Relaxed crystal structures

HfCoBC (P4/nmm), relaxed in r2SCAN:
{"group": "P4/nmm", "origin": 2, "cell": {"a": 3.336, "c": 7.408}, "sites": [["Hf", "2c", 0.25, 0.25, 0.3406], ["Co", "2a", 0.75, 0.25, 0], ["B", "2c", 0.25, 0.25, 0.8473], ["C", "2c", 0.25, 0.25, 0.6367]]}

NbCoBC (P4/nmm), relaxed in PBE:
{"group": "P4/nmm", "origin": 2, "cell": {"a": 3.29, "c": 7.257}, "sites": [["Nb", "2c", 0.25, 0.25, 0.3319], ["Co", "2a", 0.75, 0.25, 0], ["B", "2c", 0.25, 0.25, 0.8401], ["C", "2c", 0.25, 0.25, 0.6265]]}

HfNiBC (P4/nmm), relaxed in r2SCAN:
{"group": "P4/nmm", "origin": 2, "cell": {"a": 3.342, "c": 7.454}, "sites": [["Hf", "2c", 0.25, 0.25, 0.3422], ["Ni", "2a", 0.75, 0.25, 0], ["B", "2c", 0.25, 0.25, 0.8388], ["C", "2c", 0.25, 0.25, 0.6346]]}

TiNiBC (P4/nmm), relaxed in r2SCAN:
{"group": "P4/nmm", "origin": 2, "cell": {"a": 3.228, "c": 7.375}, "sites": [["Ti", "2c", 0.25, 0.25, 0.358], ["Ni", "2a", 0.75, 0.25, 0], ["B", "2c", 0.25, 0.25, 0.834], ["C", "2c", 0.25, 0.25, 0.6304]]}

TaBeBC (P4/nmm), relaxed in PBE:
{"group": "P4/nmm", "origin": 2, "cell": {"a": 3.156, "c": 7.267}, "sites": [["Ta", "2c", 0.25, 0.25, 0.3214], ["Be", "2a", 0.75, 0.25, 0], ["B", "2c", 0.25, 0.25, 0.8359], ["C", "2c", 0.25, 0.25, 0.6231]]}

HfNiBC (Cmcm), relaxed in r2SCAN:
{"group": "Cmcm", "cell": {"a": 3.234, "b": 16.35, "c": 3.187}, "sites": [["Hf", "4c", 0, 0.3203, 0.25], ["Ni", "4c", 0, 0.0608, 0.25], ["B", "4c", 0, 0.481, 0.25], ["C", "4c", 0, 0.1824, 0.25]]}

HfNiBC (Pm), relaxed in r2SCAN:
{"group": "Pm", "cell": {"a": 3.748, "b": 3.241, "c": 3.689, "beta": 103.67}, "sites": [["Hf", "1a", 0, 0, 0], ["Ni", "1b", 0.6045, 0.5, 0.3784], ["B", "1b", 0.4513, 0.5, 0.8454], ["C", "1b", 0.1245, 0.5, 0.5274]]}
